Relaxed surfaces of KGe3Pd5 (Cmcm)

Miller indices refer to the conventional cell with roughly a = 4.0 Å, b = 12.9 Å, c = 12.8 Å. A slab's termination, or an adsorbate's site, needn't be the most stable one. Unless it was free, the lattice is the bulk crystal's, which may come from another functional.

A (021) slab (24 Ge, 8 K and 40 Pd atoms), relaxed in r2SCAN:
72
Lattice="7.8556 0 0 1.9639 14.5107 0 0 0 27.3093" pbc="T T F"
Pd 1.988 9.2 7.71
K 1.976 12.825 8.203
K 5.899 12.97 8.289
Ge 3.97 2.194 8.763
Ge 3.931 10.147 8.799
Ge 7.894 10.127 8.803
Pd 6.099 0.994 9.032
Pd 1.771 1.062 9.077
Ge 7.853 2.875 9.275
Pd 3.733 7.765 9.414
Pd 8.121 7.734 9.464
Ge 5.942 6.867 10.039
Pd 2.284 3.527 10.12
Ge 2.008 6.122 10.067
Pd 5.916 9.426 10.132
Pd 5.652 3.247 10.435
Pd 1.983 9.634 10.368
Pd 7.688 5.146 10.517
Pd 4.17 5.476 10.872
Pd 3.998 11.479 10.882
Pd 7.801 11.464 10.894
Ge 7.847 14.07 11.028
Pd 3.875 1.177 11.051
Ge 3.906 14.072 11.057
Pd 7.836 1.206 11.194
Ge 3.907 3.36 12.247
Pd 1.952 13.136 12.233
Ge 7.845 3.346 12.337
Ge 5.896 10.639 12.331
Pd 5.893 13.201 12.3
Ge 1.965 10.667 12.493
Pd 1.896 4.872 12.581
Pd 5.966 4.802 12.793
K 7.879 7.855 13.014
K 3.934 7.907 13.088
Pd 3.956 11.75 13.648
Pd 7.828 11.753 13.661
K 5.886 1.086 14.221
K 1.94 1.138 14.295
Pd 3.853 4.191 14.516
Pd 7.924 4.121 14.728
Ge 1.963 12.836 14.816
Ge 1.975 5.647 14.972
Pd 5.89 10.303 15.009
Ge 5.888 12.864 14.978
Ge 5.913 5.633 15.062
Pd 1.975 10.368 15.076
Pd 1.983 7.786 16.115
Pd 5.945 7.816 16.258
Ge 3.937 9.433 16.281
Ge 7.877 9.432 16.252
Pd 5.649 3.516 16.437
Pd 3.982 12.039 16.416
Pd 7.786 12.024 16.427
Pd 2.131 3.846 16.792
Pd 4.168 5.746 16.875
Pd 1.945 13.869 16.942
Ge 7.812 2.87 17.242
Pd 7.535 5.465 17.189
Pd 5.868 14.077 17.177
Ge 3.877 2.126 17.271
Pd 1.698 1.259 17.845
Pd 6.087 1.228 17.896
Ge 1.967 6.118 18.035
Pd 8.049 7.931 18.232
Pd 3.721 7.998 18.277
Ge 5.85 6.799 18.546
Ge 3.889 13.376 18.507
Ge 7.852 13.356 18.511
K 5.884 10.533 19.02
K 1.952 10.678 19.106
Pd 1.94 14.304 19.599

A (130) slab (24 Ge, 8 K and 40 Pd atoms), relaxed in r2SCAN:
72
Lattice="8.8436 0 0 0 12.9253 0 0 0 28.3915" pbc="T T F"
Ge 1.059 9.694 8.145
K 4.851 9.694 8.164
Pd 1.871 7.511 8.874
Pd 8.032 8.328 8.937
Pd 8.032 11.06 8.937
Pd 1.871 11.877 8.874
Ge 8.761 0.36 9.433
Ge 8.761 6.103 9.433
Pd 6.265 0.137 9.825
Pd 6.265 6.325 9.825
Ge 3.81 6.873 10.163
Ge 3.81 12.515 10.163
Ge 7.26 9.694 10.819
Pd 1.694 0.884 10.981
Pd 4.446 1.877 10.952
K 7.832 3.231 10.974
Pd 4.446 4.586 10.952
Pd 1.694 5.579 10.981
K 2.106 9.694 11.401
Pd 8.172 7.334 11.595
Pd 8.172 12.054 11.595
Pd 5.407 8.291 11.697
Pd 5.407 11.097 11.697
Ge 2.511 3.231 11.765
Ge 6.105 0.536 12.3
Ge 6.105 5.926 12.3
Pd 3.605 6.485 12.741
Pd 3.605 12.903 12.741
Ge 1.131 6.945 13.142
Ge 1.131 12.443 13.142
Pd 1.793 1.856 13.73
Pd 1.793 4.607 13.73
Ge 4.703 9.694 13.686
Pd 7.869 0.872 13.933
Pd 7.869 5.59 13.933
K 5.202 3.231 14.15
K 8.245 9.694 14.241
Pd 5.578 7.335 14.458
Pd 5.578 12.053 14.458
Ge 8.744 3.231 14.706
Pd 2.81 8.318 14.661
Pd 2.81 11.07 14.661
Ge 3.472 0.483 15.25
Ge 3.472 5.98 15.25
Pd 0.998 0.022 15.65
Pd 0.998 6.44 15.65
Ge 7.342 6.999 16.092
Ge 7.342 12.389 16.092
Ge 2.092 9.694 16.627
Pd 8.04 1.829 16.695
Pd 8.04 4.634 16.695
Pd 5.275 0.871 16.796
Pd 5.275 5.591 16.796
K 2.498 3.231 16.991
Pd 2.909 7.347 17.41
Pd 0.157 8.34 17.439
K 5.615 9.694 17.417
Pd 0.157 11.048 17.439
Pd 2.909 12.041 17.41
Ge 6.187 3.231 17.573
Ge 0.794 0.41 18.228
Ge 0.794 6.053 18.228
Pd 7.182 6.6 18.566
Pd 7.182 12.788 18.566
Ge 4.686 6.823 18.958
Ge 4.686 12.565 18.958
Pd 2.732 1.048 19.518
Pd 5.415 1.866 19.455
Pd 5.415 4.597 19.455
Pd 2.732 5.414 19.518
Ge 3.544 3.231 20.247
K 8.596 3.231 20.227

A (001) slab (24 Ge, 8 K and 40 Pd atoms), relaxed in r2SCAN:
72
Lattice="6.8814 0 0 -2.2419 7.5289 0 0 0 41.4107" pbc="T T F"
K 1.265 4.622 7.728
Ge 4.777 3.496 8.177
Pd 5.745 1.43 9.137
Pd 4.503 5.769 9.109
Pd 3.238 2.893 10.041
Ge 0.894 2.201 10.333
Pd 2.103 6.826 10.268
Ge -0.238 6.159 10.411
Pd -1.124 3.775 10.612
Pd 4.56 7.49 11.344
Ge 3.688 5.126 11.351
Ge 4.809 1.493 11.472
Pd 1.368 4.438 11.505
Pd 2.464 0.775 11.792
Pd 0.041 2.344 12.806
Pd -0.919 5.569 12.812
Ge 1.033 0.298 13.815
K 2.343 6.827 14.135
K 3.483 3.095 14.2
Ge -0.055 4.069 14.569
Pd 0.144 1.794 15.571
Pd -1.121 6.087 15.578
Pd 1.38 4.557 16.592
Pd 2.525 0.709 16.768
Ge 3.709 5.256 16.911
Ge 4.84 1.386 16.967
Pd 5.734 3.744 17.137
Pd 0.04 0.019 17.753
Ge 0.939 2.377 17.929
Ge -0.175 6.038 17.983
Pd 3.256 3.059 18.147
Pd 2.154 6.73 18.314
Pd 5.631 1.956 19.327
Pd 4.644 5.22 19.318
Ge 3.561 7.217 20.352
K 2.269 0.677 20.669
K 1.148 4.441 20.742
Ge 4.682 3.453 21.058
Pd 5.765 1.456 22.093
Pd 4.51 5.72 22.083
Pd 3.275 2.966 23.097
Pd 2.135 6.823 23.264
Ge 0.946 2.274 23.428
Ge -0.182 6.141 23.482
Pd -1.081 3.784 23.658
Pd 4.613 7.509 24.273
Ge 3.719 5.15 24.444
Ge 4.83 1.491 24.5
Pd 1.404 4.473 24.643
Pd 2.501 0.792 24.819
Pd 0 2.323 25.832
Pd -0.976 5.559 25.84
Ge 1.066 0.304 26.842
K 2.362 6.859 27.211
K 3.464 3.063 27.276
Ge -0.088 4.062 27.596
Pd 0.202 1.805 28.598
Pd -1.08 6.109 28.605
Pd 1.343 4.54 29.619
Pd 2.489 0.673 29.906
Ge 3.688 5.258 29.939
Ge 4.809 1.362 30.06
Pd 5.681 3.725 30.067
Pd -0.003 0.01 30.799
Ge 0.883 2.395 31
Pd 3.224 3.061 31.143
Ge -0.227 5.965 31.078
Pd 2.117 6.657 31.37
Pd 5.624 2.004 32.301
Pd 4.624 5.195 32.274
Ge 3.656 7.26 33.234
K 2.386 0.857 33.683

A (114) slab (30 Ge, 10 K and 50 Pd atoms), relaxed in r2SCAN with the first 31 atoms held:
90
Lattice="6.8814 0 0 -2.3975 19.8445 0 0 0 27.2334" pbc="T T F"
Pd 0.102 5.64 11.506
Pd 0 8.419 11.551
Pd -0.102 11.198 11.595
Pd 2.242 18.341 11.551
Pd 4.377 9.54 11.712
Ge 0.184 3.163 11.804
Pd 5.863 0.976 11.852
K 3.2 12.91 11.954
Ge 4.805 7.003 12.098
Ge 3.198 16.24 12.686
Pd -2.135 18.331 12.684
Pd -1.384 15.495 12.87
Ge 0.165 17.586 12.868
Ge 0.956 6.978 13.456
K 2.56 1.071 13.599
Ge -1.305 10.818 13.749
Pd -0.102 13.005 13.701
Pd 1.384 4.441 13.841
Pd 5.863 2.783 13.958
Pd 5.76 5.562 14.003
Pd 5.658 8.341 14.047
Pd 1.121 15.484 14.003
Pd 3.256 6.684 14.164
Ge 5.945 0.306 14.256
Pd 2.344 17.964 14.304
K 2.079 10.054 14.406
Ge 3.684 4.146 14.55
Ge 2.077 13.383 15.138
Pd 3.626 15.474 15.136
Pd 4.377 12.638 15.321
Ge -0.956 14.729 15.319
Ge 1.04 2.251 7.933
Ge 4.77 3.411 8.132
Pd 3.283 1.489 8.215
Pd 2.501 4.245 8.183
K 4.796 6.943 8.392
Ge 3.12 12.665 8.633
Pd 2.159 18.796 8.828
Pd 5.89 1.339 8.922
Ge 1.135 16.624 9.018
Pd 1.257 8.522 9.093
Pd 3.63 10.313 9.095
Pd 1.112 11.328 9.087
K 4.541 15.824 9.068
Pd 1.135 14.08 9.179
Pd -0.046 3.943 9.356
Ge 1.388 6.069 9.423
Pd -1.444 12.471 9.417
Ge -0.91 9.919 9.552
Ge 4.325 19.105 10.163
Pd 1.363 1.372 10.336
Pd -0.256 18.358 10.406
Ge 3.708 0.618 10.48
Ge 2.053 9.886 10.998
K 3.677 3.956 11.251
Ge -0.242 13.68 11.272
Pd 1.008 15.844 11.293
Pd 2.513 7.312 11.382
Ge -0.157 4.123 15.929
K -0.958 18.031 16.011
Ge 4.358 8.02 16.14
Pd -1.172 10.192 16.115
Pd 0.26 1.583 16.278
Pd 2.329 19.812 16.375
Pd 4.681 2.761 16.519
Pd 4.576 5.527 16.464
Pd -0.02 12.706 16.482
Pd 2.148 3.831 16.628
Pd 1.263 15.143 16.709
Ge 2.456 17.324 16.738
Ge 2.587 1.265 16.996
K 0.867 7.206 17.01
Pd 3.196 9.827 17.532
Pd 2.44 12.599 17.633
Ge 0.881 10.54 17.678
Ge 4.732 11.822 17.838
Pd 4.077 7.361 18.446
Ge 5.535 1.2 18.45
Ge 3.465 4.949 18.545
Pd 3.671 18.51 18.566
Pd 5.687 9.663 18.765
Pd 1.069 16.87 18.831
Pd 1.001 0.803 18.901
K 4.518 15.148 18.884
Pd 1.11 19.611 18.884
Pd 3.361 2.553 18.953
Ge 1.046 14.344 18.977
Pd -0.11 12.233 19.187
Ge -0.902 18.288 19.351
K -0.044 4.109 19.571

A (134) slab (30 Ge, 10 K and 50 Pd atoms), relaxed in r2SCAN:
90
Lattice="8.8436 0 0 1.6235 17.4456 0 0 0 26.4399" pbc="T T F"
K 1.827 1.424 7.585
Ge 5.316 0.957 8.358
Pd 7.11 2.569 8.421
Ge 2.56 4.757 8.384
Pd 3.382 15.379 8.452
Pd 8.92 4.676 8.775
Pd 5.189 13.435 8.82
Pd 6.104 16.069 8.808
Pd 4.524 6.206 8.876
Ge 2.717 12.962 8.859
Ge 7.561 14.082 8.91
Pd 4.34 3.309 9.139
Pd 4.445 10.787 9.154
Ge 6.442 4.795 9.359
Pd 1.895 6.772 9.528
K 7.438 8.2 9.489
Ge 3.708 8.469 9.65
Pd 7.132 11.823 9.75
K 9.535 16.792 9.923
Ge 8.73 2.704 10.312
Pd 9.484 13.353 10.252
Ge 4.194 16.535 10.434
Pd 4.39 0.76 10.579
Pd 1.933 4.236 10.789
Pd 6.24 2.777 11.036
Ge 8.973 10.892 10.984
Pd 2.581 11.524 11.006
Pd 3.411 14.169 10.985
Ge 5.066 12.207 11.092
Pd 1.829 8.917 11.244
Pd 1.665 1.403 11.336
Pd 8.037 4.884 11.462
Ge 3.763 2.918 11.662
Ge 0.981 6.633 11.771
Pd 4.55 9.707 11.773
K 4.682 6.147 12.145
K 6.835 14.924 12.155
Pd 6.863 11.366 12.543
Ge 6.113 0.728 12.579
Ge 1.557 14.58 12.589
Pd 3.394 16.288 12.75
Pd 8.209 2.32 12.864
Pd 9.652 12.244 13.019
Ge 6.375 8.894 13.139
Pd 3.61 0.854 13.22
Pd 8.844 9.576 13.22
Ge 2.469 10.258 13.301
Pd 8.035 6.909 13.421
Pd 9.478 16.833 13.575
Pd 5.45 2.864 13.69
Ge 1.107 0.979 13.861
Ge 7.287 4.573 13.851
Pd 1.98 7.787 13.897
K 2.009 4.229 14.285
K 4.162 13.005 14.295
Pd 4.293 9.446 14.667
Ge 7.862 12.52 14.669
Ge 5.08 16.235 14.778
Pd 9.65 14.268 14.978
Pd 5.555 0.304 15.104
Pd 7.014 10.236 15.196
Ge 3.777 6.946 15.348
Pd 6.263 7.629 15.434
Pd 2.603 16.376 15.404
Pd 5.432 4.984 15.455
Ge 8.714 8.261 15.456
Pd 6.911 14.916 15.651
Pd 2.83 0.947 15.861
Ge 4.649 2.618 16.006
Ge 8.958 16.449 16.128
Pd 8.203 5.8 16.188
K 8.153 2.361 16.517
Pd 1.712 7.33 16.69
Ge 5.136 10.683 16.79
Pd 6.948 12.38 16.912
K 1.406 10.953 16.951
Ge 2.401 14.358 17.08
Pd 4.398 8.366 17.286
Pd 4.503 15.844 17.301
Ge 1.282 5.071 17.53
Pd 2.739 3.084 17.632
Pd 3.654 5.718 17.62
Ge 6.126 6.191 17.581
Pd 4.319 12.947 17.564
Pd 8.767 14.476 17.665
Pd 5.462 3.773 17.988
Pd 1.733 16.583 18.019
Ge 1.904 0.75 18.082
Ge 6.283 14.396 18.056
K 5.393 0.284 18.855

A (113) slab (24 Ge, 8 K and 40 Pd atoms), relaxed in r2SCAN with the first 29 atoms held:
72
Lattice="6.8814 0 0 3.3629 17.1641 0 0 0 26.8436" pbc="T T F"
Pd 1.384 2.541 11.738
Pd 6.779 12.49 11.679
K 3.2 14.236 11.79
Ge 6.716 0.472 12.038
Ge 3.684 1.83 12.026
Pd 2.505 8.6 12.033
Pd 6.881 9.733 12.032
Pd 4.377 10.867 12.032
K 3.681 5.231 12.275
Pd 5.498 16.925 12.327
Pd 6.984 6.977 12.385
Ge 4.805 8.41 12.776
Ge 7.066 4.567 13.034
Pd 5.863 2.41 13.394
Pd 8.002 17.077 13.45
Pd 6.779 14.58 13.505
Ge 5.576 12.422 13.866
Ge 7.837 8.58 14.123
Pd 5.658 10.013 14.514
Pd 0.263 0.065 14.573
K 8.96 11.759 14.625
Pd 1.384 6.123 14.867
Pd 5.76 7.257 14.867
Pd 3.256 8.39 14.867
Ge 8.958 15.159 14.873
Ge 5.926 16.518 14.861
K 2.56 2.754 15.11
Pd 5.863 4.5 15.22
Pd 4.377 14.448 15.161
Pd 5.819 2.371 7.89
Pd 6.878 4.935 7.935
Ge 4.654 0.31 8.345
Ge 3.124 13.506 8.531
K 4.557 16.695 8.567
Pd 8.03 14.981 8.873
Ge 4.821 4.307 9.142
K 4.757 7.817 9.121
Ge 0.993 2.975 9.167
Pd 2.496 5.04 9.249
Pd 7.996 12.237 9.168
Pd 3.638 11.249 9.334
Pd 5.446 13.428 9.336
Pd 3.299 2.262 9.434
Pd 8.151 9.447 9.583
Ge 5.979 10.915 9.847
Ge 8.235 7.053 10.231
Pd 5.764 2.316 10.617
Pd 6.888 4.874 10.612
Pd 7.861 17.032 10.713
Ge 6.643 14.888 11.004
Ge 8.932 11.093 11.262
Ge 3.707 5.885 15.632
Ge 5.99 2.098 15.9
Pd 8.141 17.11 16.192
Pd 6.874 14.655 16.26
Pd 5.791 12.078 16.407
Ge 4.387 9.921 16.642
Ge 6.655 6.067 17.057
Pd 4.481 7.523 17.312
Pd 9.351 14.735 17.439
Pd 7.187 3.554 17.566
Pd 2.117 5.732 17.567
Pd 3.279 11.946 17.606
Ge 7.87 12.692 17.629
Pd 4.637 4.732 17.729
Ge 4.753 13.961 17.689
K 7.854 9.173 17.77
Pd 4.584 1.986 18.023
K 1.173 0.274 18.345
Ge 2.622 3.477 18.376
Ge 7.935 16.633 18.549
Pd 6.81 14.505 18.938

A (011) slab (36 Ge, 12 K and 60 Pd atoms), relaxed in r2SCAN with the first 40 atoms held:
108
Lattice="7.8556 0 0 0 18.4676 0 0 0 29.4078" pbc="T T F"
Pd 1.964 4.711 12.396
Pd 5.892 4.711 12.396
Pd 0 13.944 12.396
Pd 3.928 13.944 12.396
Ge 1.964 15.429 13.141
Ge 5.892 15.429 13.141
Pd 0 2.926 13.229
Pd 3.928 2.926 13.229
K 0 10.133 13.186
K 3.928 10.133 13.186
Pd 1.964 7.174 13.616
Pd 5.892 7.174 13.616
Ge 1.964 1.476 13.751
Ge 5.892 1.476 13.751
Ge 0 5.485 13.865
Ge 3.928 5.485 13.865
Pd 1.964 13.148 14.197
Pd 5.892 13.148 14.197
Pd 1.964 17.385 14.574
Pd 5.892 17.385 14.574
Pd 0 15.214 14.834
Pd 3.928 15.214 14.834
Pd 0 0.984 15.211
Pd 3.928 0.984 15.211
Ge 1.964 8.646 15.542
Ge 5.892 8.646 15.542
Ge 0 12.655 15.657
Ge 3.928 12.655 15.657
Pd 0 6.958 15.792
Pd 3.928 6.958 15.792
K 1.964 3.998 16.222
K 5.892 3.998 16.222
Pd 1.964 11.206 16.179
Pd 5.892 11.206 16.179
Ge 0 17.17 16.267
Ge 3.928 17.17 16.267
Pd 1.964 0.187 17.012
Pd 5.892 0.187 17.012
Pd 0 9.421 17.012
Pd 3.928 9.421 17.012
Pd 1.958 9.385 7.796
Ge 3.874 10.683 8.546
Ge 0.049 10.681 8.56
K 5.892 5.512 8.661
K 1.965 5.583 8.673
Pd 0.002 17.994 8.651
Pd 2.437 16.847 8.821
Pd 5.421 16.849 8.825
Ge 2.011 0.797 8.968
Ge 5.849 0.798 8.972
Ge 7.851 15.637 9.146
Pd 0.001 2.235 9.18
Pd 3.93 2.173 9.202
Ge 3.929 15.031 9.369
Pd 0.055 8.531 9.709
Pd 3.872 8.537 9.704
Pd 5.89 10.484 10.002
Pd 0.004 12.625 9.969
Pd 3.925 12.617 9.997
Pd 1.964 10.52 10.263
Pd 1.83 14.758 10.545
Pd 6.022 14.773 10.566
Ge 0.003 3.904 10.928
Ge 3.927 3.884 10.932
Ge 5.89 7.972 11.007
Ge 1.965 7.908 11.133
Pd 1.956 2.228 11.158
Pd 5.902 2.225 11.161
Pd 3.959 6.463 11.533
Pd 7.825 6.459 11.536
Ge 5.913 12.447 11.569
K 3.927 17.83 11.642
Ge 1.947 12.492 11.654
K 0.001 17.864 11.764
K 1.963 14.737 17.647
Ge 3.91 1.641 17.75
Ge 0.022 1.686 17.845
K 5.893 14.768 17.763
Pd 1.933 7.673 17.872
Pd 5.923 7.67 17.875
Pd 3.921 11.91 18.246
Ge 3.929 6.225 18.276
Pd 0.009 11.901 18.252
Ge 7.854 6.159 18.398
Ge 1.968 10.229 18.481
Ge 5.888 10.249 18.476
Pd 0.129 17.83 18.847
Pd 3.796 17.839 18.858
Pd 3.928 3.612 19.145
Pd 1.972 1.505 19.441
Pd 5.887 1.516 19.411
Pd 7.854 3.648 19.407
Pd 2.019 5.602 19.7
Pd 5.835 5.595 19.703
Ge 5.893 17.57 20.042
Pd 1.97 11.901 20.226
Pd 5.89 11.958 20.209
Ge 1.962 16.963 20.26
Ge 3.975 13.34 20.439
Ge 7.814 13.33 20.435
Pd 7.381 15.748 20.582
Pd 4.399 15.756 20.588
K 3.929 8.549 20.735
K 0 8.621 20.745
Ge 2.013 3.452 20.847
Pd 1.963 14.607 20.759
Ge 5.841 3.449 20.863
Pd 3.923 4.743 21.613

A (132) slab (24 Ge, 8 K and 40 Pd atoms), relaxed in r2SCAN with the first 30 atoms held:
72
Lattice="8.8436 0 0 -3.6101 14.191 0 0 0 25.9907" pbc="T T F"
Pd 5.559 3.526 11.152
Ge 3.481 1.966 11.299
Ge 4.626 6.036 11.375
Pd 2.817 4.352 11.729
Ge 6.098 9.986 11.718
Pd 0.993 2.259 11.882
K -0.624 5.798 11.9
Pd 3.61 9.354 11.882
K -0.999 12.91 11.865
Pd 8.013 0.165 12.036
Ge 1.122 8.722 12.047
Ge 2.594 12.672 12.39
Ge 7.349 2.551 12.466
Pd 5.271 0.991 12.612
Pd 2.817 6.88 12.875
Pd 5.559 7.858 13.116
Pd -0.956 9.641 13.317
Pd 1.786 10.619 13.558
Pd 2.942 2.317 13.82
Ge 0.865 0.757 13.967
Ge 2.009 4.827 14.043
Pd 0.201 3.143 14.397
Ge 3.481 8.776 14.386
K 5.228 11.701 14.533
Pd 7.22 1.049 14.55
K 5.602 4.589 14.568
Pd 0.993 8.145 14.55
Ge -1.495 7.513 14.715
Pd 1.786 13.147 14.703
Ge -0.022 11.462 15.058
Pd 1.981 10.902 8.006
Pd 4.386 12.212 8.214
Pd -1.743 12.912 8.518
Ge 6.144 3.297 8.679
Pd -0.723 4.828 8.773
K 5.232 0.002 8.854
K 2.169 6.986 8.908
Ge -1.54 7.144 9.014
Ge -0.196 11.11 9.032
Pd 3.651 3.366 9.191
Pd 5.458 5.55 9.155
Pd -2.599 10.47 9.209
Ge 3.763 10.013 9.369
Pd 1.887 1.271 9.465
Ge 1.196 3.665 9.698
Ge 5.186 13.946 9.747
Pd 7.918 2.214 9.926
Pd 5.391 8.096 10.219
Pd -0.641 9.026 10.409
Pd 1.611 10.874 10.706
Pd 4.457 11.818 10.991
Ge 4.694 1.341 15.178
Pd -0.975 13.955 15.256
Pd 0.214 5.639 15.553
Pd 2.957 6.7 15.84
Pd 5.257 8.486 16.038
Pd -0.827 9.408 16.211
Pd 0.273 1.129 16.516
Ge -0.704 3.562 16.618
Ge 3.392 13.831 16.716
Pd 6.284 2.011 16.977
Ge 0.869 7.562 17
Pd -1.559 6.949 17.176
Ge 4.851 6.375 17.294
Pd -0.891 11.96 17.262
Pd 0.922 14.112 17.253
Ge 6.109 10.381 17.437
K 2.843 3.458 17.506
K 2.419 10.567 17.5
Ge 2.052 0.04 17.737
Pd 5.307 12.699 17.672
Pd 6.28 4.554 17.881

A (115) slab (30 Ge, 10 K and 50 Pd atoms), relaxed in r2SCAN with the first 33 atoms held:
90
Lattice="6.8814 0 0 -1.2765 22.8329 0 0 0 26.0327" pbc="T T F"
Pd 1.384 0.423 11.036
Ge 2.407 22.496 11.139
Pd 5.498 11.518 11.258
Pd 1.019 13.178 11.319
Ge 0.937 15.673 11.289
Ge 5.926 8.953 11.368
Pd 2.14 17.852 11.476
K 4.321 14.842 11.86
Pd 3.363 20.285 12.042
K 3.681 2.895 12.224
Pd 4.586 22.718 12.608
Ge 2.077 8.783 12.716
Ge 0.184 2.064 12.795
Pd 0.102 4.559 12.765
Pd 2.505 6.219 12.826
Ge 4.319 18.074 12.945
Pd -0.263 17.314 13.048
Pd 0 7.317 13.107
Pd -1.014 20.153 13.167
Ge 1.286 19.393 13.27
Pd 4.377 8.415 13.389
Ge -0.184 12.57 13.42
Ge 4.805 5.85 13.499
Pd -0.102 10.075 13.45
Pd 1.019 14.749 13.607
K 3.2 11.739 13.991
Pd 2.242 17.182 14.173
K 1.284 22.624 14.355
Pd 3.465 19.614 14.739
Ge 0.956 5.68 14.847
Pd 5.863 1.456 14.896
Ge 4.668 21.794 14.926
Pd 1.384 3.116 14.957
K 5.806 9.369 7.725
Pd 0.035 3.688 7.937
Pd 1.634 6.018 8.495
Pd 2.394 10.833 8.504
Ge 4.272 14.979 8.535
Ge 2.295 8.406 8.64
Ge 1.011 1.541 8.698
Pd 4.774 12.592 8.748
Pd 3.293 0.804 8.95
Ge 4.867 2.7 8.867
Pd 2.261 13.61 8.853
Pd 2.562 3.512 9.134
Ge 0.239 12.149 9.138
Pd 2.272 16.319 9.212
Pd -0.292 14.7 9.294
Ge 2.295 18.859 9.313
Pd 3.31 21.034 9.347
K 5.674 18.05 9.354
Pd 5.854 0.568 9.749
K 4.91 5.995 9.934
Pd 0.028 3.005 10.523
Ge 3.169 11.915 10.573
Ge 1.423 5.128 10.735
Pd 1.188 7.648 10.661
Pd 3.62 9.319 10.676
Ge 5.457 21.203 10.757
Pd 1.091 10.406 10.937
Pd 0.876 20.41 10.885
Ge 3.164 14.961 15.045
Pd 5.512 14.197 15.093
Pd 5.797 4.226 15.294
Pd 4.723 17.041 15.328
Pd 3.258 5.279 15.506
Ge 5.479 9.492 15.498
Ge 0.144 16.28 15.453
Ge 3.713 2.694 15.623
Pd 5.696 6.981 15.565
Pd 0.037 11.573 15.795
K 1.934 8.638 16.247
Pd 1.011 14.091 16.459
Pd 2.293 16.448 16.86
Ge 3.334 18.604 16.906
K -0.058 19.413 16.857
Pd -0.984 22.753 16.92
Pd 4.375 11.162 17.034
Pd 3.34 21.138 17.006
Ge 6.644 2.469 17.078
Ge 2.089 11.987 17.181
Pd 3.606 13.895 17.224
Pd 4.621 1.006 17.358
Ge 5.864 13.122 17.413
Pd 2.109 2.027 17.464
Ge 4.504 6.171 17.538
Pd 4.463 3.758 17.707
Pd 4.905 8.549 17.666
Ge 1.336 22.472 17.682
K 1.032 5.25 18.462

A (114) slab (30 Ge, 10 K and 50 Pd atoms), relaxed in r2SCAN:
90
Lattice="6.8814 0 0 -2.3975 19.8445 0 0 0 28.0013" pbc="T T F"
Ge 1.065 2.068 7.996
Pd 3.25 1.174 8.178
K 4.647 7.032 8.393
Ge 3.125 12.701 8.656
Pd 2.329 18.754 8.783
Pd 5.843 1.472 9.024
K 4.629 15.829 9.034
Ge 1.218 16.636 9.028
Pd 1.258 8.638 9.06
Pd 3.614 10.349 9.131
Pd 1.112 11.398 9.173
Pd 1.164 14.124 9.163
Pd -1.449 12.479 9.441
Pd 0.502 3.889 9.477
Ge 1.118 6.268 9.47
Ge -0.924 9.946 9.57
Ge 4.383 19.134 10.097
Pd 1.439 1.344 10.359
Pd -0.181 18.394 10.353
Ge 3.784 0.57 10.459
K 3.78 3.937 10.899
Ge 2.023 9.899 11.04
Ge -0.232 13.658 11.263
Pd 0.981 15.828 11.295
Pd 2.47 7.337 11.386
Pd -0.075 8.383 11.493
Pd 2.316 18.245 11.508
Pd 0.049 5.631 11.557
Pd -0.138 11.167 11.666
Pd 5.906 0.966 11.811
Ge 0.284 3.155 11.837
Pd 4.346 9.566 11.763
K 3.188 12.952 12.012
Ge 4.771 7.014 12.08
Pd -2.081 18.363 12.612
Ge 3.221 16.228 12.657
Ge 0.21 17.617 12.835
Pd -1.376 15.513 12.875
Ge 0.941 7 13.468
K 2.628 1.071 13.602
Pd -0.154 13.036 13.7
Ge 5.521 10.839 13.801
Pd 5.87 2.782 13.942
Pd 1.392 4.424 13.851
Pd 5.76 5.562 14.001
Pd 1.121 15.484 14.001
Pd 3.248 6.701 14.15
Pd 5.651 8.343 14.059
Ge 5.999 0.286 14.201
Pd 2.396 17.933 14.301
K 2.011 10.054 14.4
Ge 3.699 4.124 14.533
Pd 3.618 15.456 15.127
Ge 2.032 13.352 15.166
Ge -0.979 14.741 15.345
Pd 4.323 12.606 15.39
Ge -0.132 4.111 15.921
K -0.946 18.017 15.99
Pd 0.294 1.559 16.238
Ge 4.355 7.969 16.165
Pd 5.615 10.158 16.19
Pd 2.38 19.802 16.335
Pd 4.591 5.494 16.445
Pd 4.714 2.741 16.509
Pd -0.074 12.724 16.493
Pd 2.169 3.788 16.615
Pd 1.261 15.141 16.706
Ge 2.474 17.311 16.738
Ge 2.616 1.226 16.961
K 0.86 7.188 17.102
Ge 0.856 10.555 17.542
Pd 3.2 9.78 17.642
Pd 2.423 12.575 17.648
Ge 4.741 11.835 17.905
Ge 5.563 1.178 18.431
Ge 3.522 4.856 18.532
Pd 4.137 7.236 18.524
Pd 3.691 18.49 18.56
Pd 1.078 16.845 18.838
Pd 1.13 19.571 18.828
Pd 1.026 0.775 18.87
Pd 3.381 2.487 18.941
Pd 5.678 9.652 18.977
Ge 1.024 14.333 18.973
K 4.494 15.14 18.967
Pd -0.087 12.215 19.218
Ge -0.883 18.268 19.346
K -0.008 4.092 19.608
Pd 1.39 9.95 19.823
Ge 3.575 9.056 20.005
